Relaxed structures from a DFT study of interstitial H in amorphous In-Ga-Zn oxide (In:Ga:Zn = 3:1:1)

They can include metastable forms and reference structures, such as a clean host or a free molecule. Learned potentials proposed many of the starting structures, and made any amorphous part.

A periodic cell (Ga14HIn42O98Zn14, charge +1), relaxed in HSE06:
169
Lattice="12.9995 0 0 0 12.9995 0 0 0 12.9995" pbc="T T T"
O 5.398 8.431 0.018
O 2.429 2.45 0.092
O 4.975 5.558 0.135
O 12.55 2.341 0.194
In 0.807 4.043 0.343
In 1.691 11.316 0.413
In 8.97 4.634 0.627
O 8.907 12.46 0.594
O 9.786 2.662 0.658
O 8.673 9.461 0.742
Zn 3.783 1.185 0.846
O 8.126 6.729 0.821
In 12.727 8.841 0.815
In 5.482 3.841 1.088
O 3.574 10.418 1.1
O 11.344 10.766 1.11
Ga 5.237 11.276 1.114
Zn 6.926 8.567 1.243
O 2.397 4.84 1.359
O 0.229 6.898 1.409
O 10.914 7.863 1.563
Zn 4.891 6.713 1.745
O 4.926 12.939 1.743
O 7.38 3.897 1.841
O 3.084 7.732 1.849
O 1.028 12.993 1.758
In 11.41 2.414 1.898
O 0.865 10.173 2.013
O 12.455 4.4 2.071
Ga 1.813 6.395 2.109
O 6.508 10.411 2.092
O 4.376 2.498 2.277
Ga 11.576 6.175 2.282
Ga 9.251 12.861 2.28
O 9.881 5.275 2.436
In 10.035 9.657 2.425
O 10.965 0.426 2.512
In 12.409 11.832 2.628
O 6.346 7.499 2.834
O 4.755 5.13 2.973
In 8.292 6.598 2.956
In 2.732 9.628 3.008
O 7.949 0.99 3.111
In 3.038 3.913 3.22
In 5.382 1.016 3.484
O 9.092 11.382 3.46
In 7.998 3.29 3.607
In 1.772 0.481 3.713
O 1.506 2.603 3.83
O 1.582 5.588 3.779
O 9.168 8.314 3.751
O 11.214 2.861 3.91
O 11.647 10.236 3.978
In 7.121 10.876 4
H 8.104 0.82 4.052
O 11.794 6.643 4.063
O 2.387 11.442 4.094
In 12.976 4.005 4.16
O 7.605 5.235 4.517
Zn 5.835 8.276 4.508
O 1.517 8.71 4.5
O 4.264 9.499 4.511
O 6.173 2.708 4.6
O 5.834 12.316 4.6
O 0.052 12.633 4.589
O 3.623 0.84 4.66
In 5.484 5.107 4.918
In 0.569 6.908 5.084
Zn 10.426 11.275 5.129
In 10.693 8.089 5.202
Ga 10.515 1.907 5.293
O 8.774 2.471 5.303
In 0.648 10.466 5.344
O 3.624 4.128 5.427
O 6.938 9.516 5.459
In 4.001 11.628 5.45
O 10.197 0.109 5.838
O 5.106 6.991 5.836
O 0.027 4.833 6.082
Zn 8.743 5.045 6.143
In 3.293 8.421 6.064
In 3.264 2.194 6.216
Ga 6.918 2.307 6.265
O 9.4 6.904 6.346
O 9.888 9.786 6.299
O 11.913 2.173 6.455
O 12.409 8.105 6.47
O 2.023 6.892 6.56
Zn 8.191 8.762 6.626
O 2.426 10.285 6.617
In 12.781 0.277 6.656
O 1.849 0.721 6.742
O 12.358 11.23 6.835
O 7.331 0.67 7.017
O 7.325 3.909 7.148
O 5.148 2.146 7.213
Ga 11.93 3.903 7.235
In 2.775 5.1 7.226
Ga 9.07 0.196 7.313
O 10.123 4.208 7.252
O 4.506 11.871 7.465
O 2.352 3.184 7.986
O 4.681 5.32 8.011
In 5.633 7.133 8.094
O 7.549 7.704 8.129
In 10.904 10.419 8.111
In 0.186 7.231 8.178
O 3.95 8.434 8.217
In 5.582 0.408 8.335
Zn 5.63 3.762 8.39
In 9.631 6.892 8.399
O 9.307 11.767 8.43
In 3.214 10.534 8.522
O 9.56 1.427 8.634
In 8.769 3.36 8.749
O 12.749 0.614 8.787
In 1.93 1.12 8.777
O 1.677 5.921 8.917
O 12.417 3.679 8.994
O 9.835 8.89 9.03
O 11.54 6.465 9.16
O 1.109 8.715 9.312
O 1.977 12.026 9.394
Zn 11.452 1.85 9.456
O 8.963 5.282 9.515
O 6.798 2.889 9.627
Zn 2.673 7.573 9.566
O 3.983 1.004 9.756
O 6.694 12.545 9.844
In 1.344 4.12 9.899
O 11.852 10.702 10.006
Zn 0.14 12.079 9.955
Ga 8.506 9.371 10.139
O 6.69 9.593 10.053
In 8.792 12.832 10.198
O 5.87 6.444 10.427
O 4.161 10.713 10.452
O 1.522 2.063 10.608
In 11.307 4.928 10.611
O 10.378 3.019 10.662
O 3.433 4.38 10.693
Ga 5.924 11.117 10.669
Zn 0.002 9.185 10.776
Zn 3.311 12.404 10.786
In 7.815 5.861 11.083
O 10.634 0.26 11.286
In 3.581 2.438 11.276
O 3.335 7.278 11.313
O 8.307 7.89 11.263
Zn 6.125 8.211 11.297
O 8.969 10.867 11.274
Ga 6.892 2.572 11.43
Ga 4.376 5.768 11.423
O 0.214 4.815 11.531
O 8.192 1.329 11.552
Ga 9.918 1.829 12.038
In 11.109 11.277 12.028
O 0.171 12.131 12.044
O 7.497 4.167 12.145
O 10.066 5.735 12.124
O 11.521 8.952 12.062
O 5.335 2.387 12.437
O 1.384 9.401 12.405
In 0.943 1.027 12.546
O 6.266 11.266 12.511
O 2.854 12.866 12.551
In 9.782 7.759 12.781
In 3.32 8.636 12.849
Ga 8.054 11.025 12.978

A periodic cell (Ga14HIn42O98Zn14, charge -1), relaxed in r2SCAN:
169
Lattice="12.9995 0 0 0 12.9995 0 0 0 12.9995" pbc="T T T"
O 12.49 2.361 0.115
O 5.1 5.465 0.096
O 2.383 2.471 0.162
O 5.35 8.21 0.194
In 0.817 4.077 0.355
In 1.656 11.359 0.433
O 8.177 6.523 0.527
In 9.177 4.56 0.608
O 8.831 12.346 0.564
O 9.772 2.543 0.678
In 12.74 8.887 0.842
O 8.588 9.384 0.79
Zn 3.567 1.224 1.075
In 5.69 3.796 1.077
O 3.543 10.453 1.077
O 11.346 10.784 1.124
Ga 5.024 11.64 1.183
O 2.461 4.902 1.311
O 0.267 6.904 1.36
Zn 6.711 8.94 1.395
Zn 4.953 6.718 1.645
O 10.944 7.93 1.566
O 0.935 0.047 1.724
In 11.446 2.302 1.889
O 3.102 7.779 1.871
O 7.516 4.146 1.956
O 12.486 4.381 2.046
Ga 1.857 6.437 2.1
O 0.862 10.218 2.054
O 6.33 10.713 2.126
Ga 11.635 6.209 2.223
O 4.53 2.522 2.286
O 4.139 12.856 2.305
Ga 8.947 12.95 2.267
O 9.97 5.352 2.408
In 9.962 9.707 2.399
O 10.735 0.412 2.527
In 12.33 11.919 2.692
In 8.26 6.512 2.836
O 6.421 7.564 2.762
O 7.614 1.077 2.898
O 4.838 5.185 2.939
In 2.756 9.7 3.024
In 3.137 3.964 3.17
O 8.983 11.402 3.451
In 5.45 1.006 3.583
In 7.976 3.095 3.595
In 1.849 0.47 3.669
O 1.63 5.565 3.75
O 9.155 8.27 3.682
O 1.616 2.628 3.751
O 11.259 2.851 3.873
O 11.892 6.725 3.994
O 11.64 10.276 4.013
In 0.04 3.969 4.115
In 7.025 10.918 4.099
O 2.182 11.418 4.264
O 12.933 0.03 4.475
O 7.649 5.238 4.525
Zn 5.855 8.255 4.468
O 1.631 8.612 4.463
O 4.326 9.607 4.494
O 6.16 2.788 4.717
O 3.634 0.86 4.772
O 5.803 12.346 4.818
In 5.552 5.104 4.911
In 0.628 6.851 5.082
In 10.761 8.151 5.081
Zn 10.3 11.314 5.061
Ga 10.545 1.871 5.225
O 8.857 2.592 5.383
In 0.607 10.224 5.449
O 3.654 4.19 5.463
O 6.975 9.437 5.475
In 3.906 11.678 5.542
O 5.016 6.995 5.7
O 10.228 0.112 5.832
O 12.983 4.86 6.032
In 3.393 8.382 6.039
Zn 8.764 5.048 6.119
O 9.889 9.797 6.219
In 3.292 2.255 6.257
Ga 6.972 2.361 6.346
O 9.602 6.886 6.262
O 12.535 8.29 6.405
O 11.841 2.237 6.498
Zn 8.279 8.55 6.497
In 12.81 0.33 6.59
O 2.017 6.915 6.621
O 2.433 10.181 6.656
O 1.877 0.745 6.785
O 12.439 11.273 6.829
O 7.351 0.7 7.06
Ga 11.913 3.967 7.245
Ga 9.105 0.25 7.302
O 5.175 2.206 7.295
O 7.401 3.94 7.251
In 2.934 5.179 7.292
O 10.134 4.445 7.456
O 4.421 11.871 7.578
O 7.665 7.339 7.896
O 2.406 3.239 8.021
In 10.934 10.386 8.021
O 4.807 5.446 8.117
In 0.301 7.318 8.145
O 3.982 8.404 8.27
In 5.584 0.415 8.358
Zn 5.682 3.833 8.449
In 9.716 6.715 8.361
O 9.363 11.777 8.37
In 5.755 7.304 8.457
O 9.592 1.47 8.635
In 3.086 10.45 8.597
O 12.775 0.632 8.765
In 1.991 1.083 8.818
In 8.801 3.43 8.904
O 9.865 8.804 8.879
O 12.461 3.701 8.99
O 1.753 5.963 8.964
O 11.674 6.508 9.141
O 1.252 8.82 9.305
Zn 11.487 1.881 9.406
O 1.989 12.021 9.505
Zn 2.744 7.56 9.63
O 6.806 2.857 9.658
O 6.732 9.358 9.651
O 4.027 0.97 9.829
O 9.037 5.332 9.821
O 6.725 12.433 9.806
In 1.429 4.115 9.876
O 11.884 10.661 9.93
Zn 0.111 12.089 9.918
Ga 8.568 9.322 10.002
In 8.837 12.785 10.156
Ga 5.985 10.881 10.402
O 4.176 10.611 10.457
O 1.564 2.064 10.627
In 11.396 4.955 10.627
O 5.885 6.593 10.573
O 10.432 3.011 10.676
O 3.528 4.337 10.693
Zn 0.076 9.232 10.768
Zn 3.425 12.34 10.86
O 8.379 7.952 11.246
O 9.075 10.799 11.155
O 10.681 0.224 11.263
In 3.619 2.397 11.377
Ga 6.922 2.49 11.444
In 7.729 5.902 11.366
O 3.24 7.211 11.412
O 8.243 1.261 11.518
O 0.328 4.817 11.507
Ga 4.377 5.771 11.464
Zn 6.357 8.403 11.573
Ga 9.972 1.785 12.021
O 11.561 8.982 12.038
In 11.135 11.239 12.009
O 0.155 12.114 12.012
O 6.482 10.433 12.137
O 7.601 4.028 12.204
O 10.485 5.722 12.337
O 1.377 9.433 12.396
In 0.9 1.04 12.488
O 5.399 2.32 12.48
O 2.816 12.929 12.55
In 9.851 7.734 12.768
Ga 8.086 10.91 12.837
In 3.328 8.676 12.865
H 5.493 12.521 12.994

A periodic cell (Ga14HIn42O98Zn14, charge -1), relaxed in HSE06:
169
Lattice="12.9995 0 0 0 12.9995 0 0 0 12.9995" pbc="T T T"
O 2.41 2.461 0.126
O 5.055 5.453 0.121
O 12.545 2.331 0.165
O 5.336 8.219 0.218
In 0.813 4.055 0.351
In 1.643 11.346 0.454
O 9.814 2.59 0.637
In 9.151 4.579 0.623
O 8.178 6.545 0.58
O 8.787 12.365 0.571
O 8.598 9.396 0.818
In 12.736 8.886 0.85
Zn 3.584 1.21 1.052
In 5.679 3.787 1.061
O 3.516 10.432 1.114
O 11.341 10.8 1.128
Ga 5.001 11.612 1.202
O 2.426 4.878 1.322
O 0.258 6.909 1.37
Zn 6.715 8.934 1.413
O 10.949 7.931 1.569
Zn 4.961 6.715 1.66
O 0.946 0.016 1.753
In 11.435 2.303 1.885
O 7.505 4.081 1.929
O 3.081 7.761 1.891
O 12.48 4.389 2.043
Ga 1.839 6.418 2.104
O 0.849 10.202 2.061
O 6.313 10.702 2.141
Ga 11.637 6.215 2.249
O 4.531 2.52 2.27
O 4.147 12.857 2.302
Ga 8.942 12.946 2.271
O 9.969 5.363 2.404
In 9.984 9.711 2.415
O 10.728 0.417 2.512
In 12.322 11.929 2.7
O 6.425 7.56 2.784
O 7.601 1.056 2.906
O 4.82 5.171 2.942
In 8.275 6.538 2.851
In 2.719 9.686 3.048
In 3.139 3.952 3.16
O 8.983 11.4 3.45
In 5.432 1.002 3.576
In 7.935 3.072 3.585
In 1.837 0.464 3.686
O 1.63 2.624 3.729
O 9.189 8.271 3.688
O 1.625 5.557 3.753
O 11.302 2.818 3.87
O 11.898 6.749 4.005
O 11.635 10.296 4.006
In 0.059 3.952 4.09
In 7.034 10.948 4.086
O 2.168 11.411 4.29
O 12.931 0.037 4.485
O 7.628 5.229 4.497
Zn 5.83 8.279 4.473
O 1.611 8.609 4.495
O 4.286 9.605 4.513
O 6.147 2.762 4.711
O 3.62 0.859 4.773
O 5.788 12.344 4.798
In 5.539 5.125 4.892
In 0.629 6.831 5.092
In 10.761 8.139 5.108
Zn 10.304 11.308 5.071
Ga 10.546 1.86 5.214
O 8.861 2.589 5.342
O 6.985 9.461 5.436
O 3.673 4.187 5.48
In 0.611 10.209 5.485
In 3.911 11.664 5.517
O 4.986 6.996 5.672
O 10.198 0.11 5.824
O 12.967 4.835 5.992
Zn 8.768 5.029 6.083
In 3.379 8.369 6.06
O 9.908 9.788 6.239
In 3.31 2.258 6.262
Ga 6.965 2.344 6.329
O 9.576 6.883 6.259
O 12.536 8.259 6.417
O 11.824 2.207 6.509
Zn 8.263 8.585 6.5
In 12.827 0.327 6.592
O 2.019 6.889 6.625
O 2.434 10.164 6.682
O 1.873 0.786 6.797
O 12.43 11.272 6.828
O 7.353 0.698 7.059
O 7.403 3.924 7.215
Ga 11.913 3.951 7.217
Ga 9.105 0.253 7.307
O 5.182 2.192 7.297
In 2.964 5.183 7.312
O 10.138 4.42 7.412
O 4.433 11.886 7.539
O 7.652 7.388 7.907
O 2.435 3.253 8.028
In 10.929 10.399 8.042
O 4.827 5.471 8.133
In 0.294 7.295 8.155
In 9.706 6.738 8.338
O 3.994 8.411 8.283
In 5.589 0.407 8.353
Zn 5.703 3.843 8.417
O 9.373 11.792 8.384
In 5.764 7.319 8.509
O 9.59 1.476 8.631
In 3.145 10.484 8.579
O 12.79 0.625 8.762
In 1.996 1.09 8.82
In 8.806 3.43 8.853
O 9.872 8.812 8.897
O 12.474 3.707 8.96
O 1.753 5.957 8.966
O 11.655 6.489 9.117
O 1.206 8.778 9.321
Zn 11.498 1.895 9.364
O 2.008 12.026 9.486
O 6.835 2.901 9.647
Zn 2.726 7.574 9.64
O 9.021 5.33 9.739
O 6.749 9.365 9.673
O 4.033 0.983 9.824
O 6.741 12.437 9.796
In 1.422 4.12 9.873
O 11.887 10.668 9.94
Zn 0.132 12.082 9.915
Ga 8.578 9.322 10.027
In 8.844 12.789 10.168
O 4.209 10.654 10.422
Ga 6.015 10.89 10.419
O 1.574 2.07 10.616
In 11.387 4.956 10.603
O 5.927 6.587 10.603
O 10.456 3.019 10.652
O 3.519 4.364 10.704
Zn 0.059 9.22 10.785
Zn 3.429 12.357 10.861
O 9.083 10.805 11.168
O 10.666 0.22 11.282
In 7.815 5.908 11.33
O 8.385 7.96 11.274
In 3.633 2.427 11.351
Ga 6.942 2.529 11.426
O 3.288 7.244 11.409
O 8.249 1.29 11.496
O 0.298 4.787 11.507
Ga 4.398 5.784 11.472
Zn 6.36 8.394 11.602
Ga 9.974 1.806 11.994
In 11.149 11.247 12.014
O 0.162 12.118 12.018
O 11.551 8.991 12.062
O 6.501 10.427 12.145
O 7.607 4.068 12.19
O 10.356 5.737 12.238
O 5.412 2.346 12.445
O 1.377 9.424 12.42
In 0.93 1.031 12.476
O 2.802 12.896 12.561
In 9.839 7.746 12.8
In 3.309 8.652 12.91
Ga 8.097 10.906 12.851
H 5.441 12.471 12.979

A periodic cell (Ga14HIn42O98Zn14, charge -1), relaxed in r2SCAN:
169
Lattice="12.9995 0 0 0 12.9995 0 0 0 12.9995" pbc="T T T"
O 5.017 5.556 0.121
Ga 8.122 11.288 0.109
O 12.499 2.344 0.16
O 2.424 2.449 0.155
In 0.814 4.046 0.359
In 1.68 11.328 0.436
O 9.537 12.496 0.386
In 9.045 4.621 0.611
O 9.775 2.636 0.677
O 8.119 6.767 0.715
In 12.746 8.871 0.828
O 8.639 9.581 0.76
Zn 3.799 1.175 0.898
O 3.563 10.42 1.038
In 5.592 3.85 1.09
Ga 5.267 11.232 1.139
Zn 6.928 8.563 1.207
O 11.444 10.7 1.169
O 2.434 4.85 1.35
O 0.261 6.904 1.415
O 10.932 7.877 1.56
H 7.535 12.043 1.554
Zn 4.895 6.695 1.73
O 0.983 0.024 1.763
O 3.123 7.729 1.828
O 4.843 12.862 1.803
In 11.417 2.37 1.921
O 7.434 4.188 1.953
O 12.488 4.384 2.069
Ga 1.851 6.399 2.12
O 0.918 10.176 2.055
Ga 9.072 12.956 2.184
O 4.484 2.488 2.268
Ga 11.615 6.191 2.262
O 6.167 10.119 2.268
O 9.949 5.307 2.383
In 10.023 9.658 2.425
O 10.846 0.457 2.657
In 12.352 11.876 2.675
O 6.364 7.413 2.808
O 7.809 1.166 2.855
In 8.271 6.5 2.917
O 4.763 5.128 2.974
In 2.801 9.63 2.993
In 3.082 3.876 3.2
In 5.605 0.984 3.437
O 9.108 11.401 3.426
In 8.051 3.142 3.574
In 1.838 0.46 3.706
O 9.156 8.266 3.718
O 1.519 2.591 3.815
O 1.609 5.578 3.788
O 11.183 2.929 3.909
In 7.141 10.854 3.941
O 11.655 10.21 4.039
O 11.814 6.609 4.067
O 2.42 11.432 4.106
In 12.992 4.012 4.178
O 7.683 5.188 4.546
Zn 5.862 8.25 4.455
O 1.561 8.684 4.476
O 4.294 9.474 4.532
O 3.72 0.848 4.609
O 5.892 12.292 4.638
O 0.076 12.645 4.584
O 6.187 2.771 4.65
In 5.555 5.041 4.907
In 0.59 6.913 5.082
Zn 10.342 11.282 5.08
Ga 10.525 1.866 5.239
In 10.699 8.104 5.173
In 0.645 10.424 5.346
O 8.83 2.542 5.406
O 3.622 4.119 5.427
O 6.954 9.484 5.428
In 4.046 11.633 5.453
O 5.138 6.953 5.827
O 10.274 0.091 5.864
O 0.074 4.83 6.132
Zn 8.803 5.003 6.133
In 3.33 8.4 6.065
In 3.311 2.165 6.188
Ga 6.978 2.332 6.285
O 9.433 6.907 6.346
O 9.873 9.801 6.28
O 11.931 2.197 6.409
O 12.434 8.159 6.452
In 12.783 0.277 6.643
O 2.02 6.903 6.59
Zn 8.196 8.721 6.59
O 2.434 10.26 6.624
O 1.885 0.69 6.714
O 12.435 11.22 6.89
O 7.336 0.673 7.024
O 5.165 2.161 7.235
O 7.337 3.932 7.213
In 2.744 5.069 7.205
Ga 9.081 0.212 7.285
Ga 11.941 3.883 7.265
O 10.155 4.302 7.358
O 4.498 11.867 7.496
O 2.341 3.156 8.001
O 4.64 5.29 8.058
In 5.646 7.083 8.079
O 7.552 7.693 8.105
In 10.918 10.421 8.091
In 0.187 7.253 8.175
O 3.961 8.407 8.237
In 5.591 0.418 8.348
Zn 5.634 3.756 8.426
In 9.601 6.882 8.42
O 9.3 11.767 8.395
In 3.192 10.503 8.546
O 9.561 1.444 8.614
O 12.775 0.632 8.771
In 1.949 1.105 8.771
In 8.783 3.395 8.82
O 1.664 5.911 8.926
O 12.409 3.641 9.035
O 9.837 8.905 9.024
O 11.541 6.491 9.174
O 1.127 8.744 9.321
O 1.969 12.011 9.43
Zn 11.421 1.786 9.533
O 6.788 2.826 9.649
O 8.905 5.327 9.602
Zn 2.676 7.55 9.555
O 3.985 0.982 9.778
In 1.355 4.099 9.909
O 6.686 12.57 9.876
O 6.709 9.639 9.988
O 11.817 10.736 10.023
Zn 0.115 12.092 9.954
Ga 8.537 9.458 10.148
In 8.802 12.849 10.157
O 5.872 6.453 10.429
O 4.166 10.679 10.494
O 1.533 2.045 10.634
In 11.306 4.934 10.609
O 10.284 3.064 10.675
O 3.446 4.354 10.715
Ga 5.938 11.126 10.707
Zn 12.977 9.236 10.769
Zn 3.318 12.376 10.812
O 10.741 0.394 11.087
In 7.796 5.91 11.226
O 8.321 7.955 11.239
Zn 6.152 8.263 11.23
In 3.59 2.407 11.323
O 3.273 7.23 11.319
O 8.955 10.949 11.276
Ga 6.905 2.522 11.449
Ga 4.38 5.767 11.422
O 0.222 4.818 11.541
O 8.196 1.263 11.623
Ga 9.94 1.797 12.056
O 10.109 5.77 12.143
O 11.514 8.984 12.059
In 11.062 11.398 12.114
O 0.145 12.143 12.06
O 7.486 4.122 12.199
O 1.369 9.42 12.381
O 5.357 2.34 12.472
O 6.294 11.291 12.534
In 0.934 1.035 12.557
O 2.85 12.893 12.556
In 9.793 7.835 12.767
In 3.331 8.66 12.801
O 5.413 8.425 12.944

A periodic cell (Ga14HIn42O98Zn14, charge -1), relaxed in HSE06:
169
Lattice="12.9995 0 0 0 12.9995 0 0 0 12.9995" pbc="T T T"
O 2.446 2.441 0.122
O 4.98 5.545 0.134
Ga 8.119 11.269 0.13
O 12.549 2.326 0.205
In 0.813 4.033 0.362
In 1.671 11.315 0.448
O 9.519 12.483 0.391
O 9.811 2.69 0.639
In 9.017 4.654 0.618
O 8.139 6.782 0.782
In 12.739 8.869 0.832
O 8.646 9.576 0.786
Zn 3.812 1.17 0.873
In 5.572 3.847 1.079
O 3.551 10.406 1.058
Ga 5.257 11.216 1.141
Zn 6.928 8.553 1.232
O 11.452 10.708 1.169
O 2.408 4.829 1.368
O 0.255 6.907 1.417
O 10.937 7.879 1.567
H 7.522 12.015 1.578
Zn 4.898 6.694 1.745
O 0.996 0 1.783
O 4.851 12.859 1.783
In 11.405 2.383 1.914
O 7.417 4.136 1.92
O 3.104 7.715 1.851
O 12.485 4.392 2.07
Ga 1.832 6.383 2.126
O 0.916 10.159 2.055
Ga 9.079 12.948 2.187
O 4.482 2.486 2.256
Ga 11.613 6.194 2.276
O 6.154 10.112 2.278
O 9.944 5.309 2.387
In 10.047 9.659 2.437
O 10.852 0.461 2.627
In 12.348 11.891 2.674
O 7.805 1.15 2.837
O 6.367 7.401 2.838
In 8.29 6.521 2.95
O 4.752 5.118 2.978
In 2.77 9.618 3.009
In 3.091 3.869 3.203
In 5.593 0.977 3.416
O 9.115 11.393 3.424
In 8.009 3.123 3.553
In 1.84 0.461 3.708
O 9.195 8.265 3.733
O 1.543 2.591 3.809
O 1.601 5.577 3.794
O 11.245 2.884 3.911
In 7.149 10.876 3.908
O 11.673 10.258 4.024
O 11.823 6.634 4.067
O 2.422 11.433 4.109
In 0.016 4 4.16
O 7.666 5.173 4.526
Zn 5.845 8.274 4.467
O 1.529 8.703 4.516
O 4.259 9.466 4.545
O 3.712 0.846 4.607
O 6.179 2.741 4.636
O 5.884 12.288 4.602
O 0.095 12.654 4.597
In 5.552 5.068 4.892
In 0.587 6.901 5.1
Zn 10.352 11.27 5.092
Ga 10.526 1.857 5.235
In 10.691 8.06 5.21
In 0.659 10.474 5.334
O 8.833 2.54 5.356
O 3.649 4.116 5.435
O 6.97 9.515 5.391
In 4.06 11.633 5.424
O 5.139 6.959 5.832
O 10.242 0.087 5.852
O 0.047 4.801 6.101
Zn 8.8 4.977 6.12
In 3.293 8.416 6.08
In 3.329 2.166 6.187
Ga 6.982 2.314 6.259
O 9.9 9.779 6.297
O 11.91 2.156 6.433
O 9.408 6.88 6.356
O 12.404 8.064 6.486
O 2.047 6.872 6.568
Zn 8.183 8.771 6.595
O 2.439 10.285 6.633
In 12.804 0.275 6.657
O 1.889 0.723 6.729
O 12.423 11.222 6.881
O 7.343 0.671 7.019
O 5.173 2.151 7.23
O 7.346 3.903 7.185
In 2.788 5.073 7.221
Ga 9.083 0.209 7.291
Ga 11.941 3.858 7.251
O 10.156 4.251 7.33
O 4.531 11.894 7.452
O 2.368 3.169 8.001
O 4.668 5.312 8.071
In 5.633 7.115 8.059
O 7.528 7.731 8.093
In 10.917 10.43 8.11
In 0.149 7.198 8.203
O 3.948 8.43 8.233
In 5.605 0.425 8.346
Zn 5.662 3.76 8.391
In 9.58 6.907 8.413
O 9.313 11.775 8.405
In 3.256 10.56 8.514
O 9.554 1.437 8.621
O 12.791 0.626 8.777
In 1.956 1.119 8.774
In 8.791 3.388 8.792
O 1.662 5.903 8.914
O 12.422 3.643 9.02
O 9.83 8.912 9.036
O 11.496 6.466 9.189
O 1.048 8.681 9.343
O 1.986 12.02 9.411
Zn 11.424 1.785 9.514
O 8.858 5.332 9.524
O 6.809 2.856 9.642
Zn 2.645 7.577 9.564
O 3.993 1 9.775
In 1.351 4.101 9.902
O 6.707 12.576 9.861
O 6.726 9.638 10.032
O 11.812 10.747 10.038
Zn 0.134 12.082 9.959
Ga 8.548 9.45 10.186
In 8.812 12.851 10.168
O 4.202 10.734 10.442
O 5.875 6.461 10.451
O 1.543 2.053 10.625
O 10.288 3.084 10.645
In 11.31 4.932 10.619
O 3.43 4.378 10.723
Ga 5.967 11.141 10.711
Zn 12.936 9.217 10.787
Zn 3.318 12.396 10.808
O 10.731 0.412 11.101
In 7.812 5.901 11.162
In 3.596 2.436 11.3
O 3.293 7.262 11.317
O 8.32 7.941 11.267
Zn 6.148 8.258 11.264
O 8.964 10.953 11.287
Ga 6.915 2.555 11.437
Ga 4.378 5.783 11.426
O 0.214 4.791 11.542
O 8.197 1.289 11.607
Ga 9.928 1.837 12.029
O 10.063 5.772 12.112
O 11.495 8.97 12.083
In 11.06 11.424 12.132
O 0.144 12.152 12.07
O 7.495 4.156 12.178
O 5.36 2.369 12.445
O 1.367 9.414 12.403
O 6.297 11.284 12.542
In 0.958 1.029 12.553
O 2.835 12.865 12.561
In 9.783 7.825 12.793
In 3.313 8.636 12.844
O 5.395 8.419 12.976
